Relaxed structures: Pm-3m YZn(100) on Fm-3m Cu(100)

1 cell of YZn(100) on 2 of Cu(100), with [001] along [001]; the film is strained by +0.5% and +0.5% in the plane and −0.4% along its normal. The learned potential PET-MAD placed the film on the substrate, for up to three pairs of terminations. DFT then relaxed up to 6 Å on each side of the interface, with the rest of the substrate held and the rest of the film rigid, and the same atoms of each slab alone.

The interface (14 Cu, 4 Y and 4 Zn atoms), relaxed in r2SCAN+rVV10:
22
Lattice="2.5239 2.5239 0 -2.5239 2.5239 0 0 0 38.4" pbc="T T F"
Cu 0 2.523 7.19
Cu 0 5.047 7.19
Cu -1.263 3.784 8.908
Cu 1.261 3.784 8.908
Cu 0.001 0.001 10.685
Cu 0.001 2.525 10.685
Cu -1.262 1.262 12.439
Cu 1.262 1.262 12.439
Cu 0 0 14.198
Cu 0 2.524 14.198
Cu -1.261 1.262 15.963
Cu -1.261 3.786 15.963
Cu -2.523 2.524 17.738
Cu 0.001 2.524 17.738
Zn -1.261 3.786 19.367
Y -1.261 1.262 20.738
Zn -1.261 3.786 22.498
Y -1.261 1.262 24.262
Zn 1.263 1.262 26.031
Y -1.26 1.261 27.782
Zn -1.26 3.785 29.616
Y 1.263 3.78 31.237

The strained slab of Pm-3m YZn(100) alone (4 Y and 4 Zn atoms), relaxed in r2SCAN+rVV10:
8
Lattice="2.5239 2.5239 0 -2.5239 2.5239 0 0 0 25.6" pbc="T T F"
Zn 1.262 1.263 6.626
Y -1.262 1.263 8.306
Zn 1.262 1.264 10.113
Y -1.262 1.265 11.878
Zn 1.262 1.265 13.648
Y -1.261 1.264 15.399
Zn 1.263 1.264 17.233
Y 1.263 3.782 18.854

The interface (14 Cu, 4 Y and 4 Zn atoms), relaxed in r2SCAN+rVV10:
22
Lattice="2.5239 2.5239 0 -2.5239 2.5239 0 0 0 38.4" pbc="T T F"
Cu 0 2.523 6.688
Cu 0 5.047 6.688
Cu -1.263 3.784 8.406
Cu 1.261 3.784 8.406
Cu 0.001 0.001 10.183
Cu 0.001 2.525 10.183
Cu -1.262 1.262 11.937
Cu 1.262 1.262 11.937
Cu 0 0 13.701
Cu 0 2.523 13.701
Cu -1.261 3.785 15.474
Cu 1.262 3.785 15.465
Cu 0 0 17.244
Cu 0.001 2.522 17.244
Y -1.246 3.782 19.589
Zn -1.246 1.257 21.383
Y -1.246 3.781 23.092
Zn -1.246 1.257 24.805
Y -1.246 3.781 26.574
Zn -1.243 1.259 28.327
Y -1.246 3.776 30.115
Zn -1.244 1.252 31.7

The strained slab of Pm-3m YZn(100) alone (4 Y and 4 Zn atoms), relaxed in r2SCAN+rVV10:
8
Lattice="2.5239 2.5239 0 -2.5239 2.5239 0 0 0 25.6" pbc="T T F"
Y -1.244 3.779 6.799
Zn -1.244 1.255 8.41
Y -1.245 3.78 10.217
Zn -1.246 1.257 11.96
Y -1.246 3.781 13.73
Zn -1.244 1.259 15.483
Y -1.247 3.775 17.271
Zn -1.245 1.252 18.855
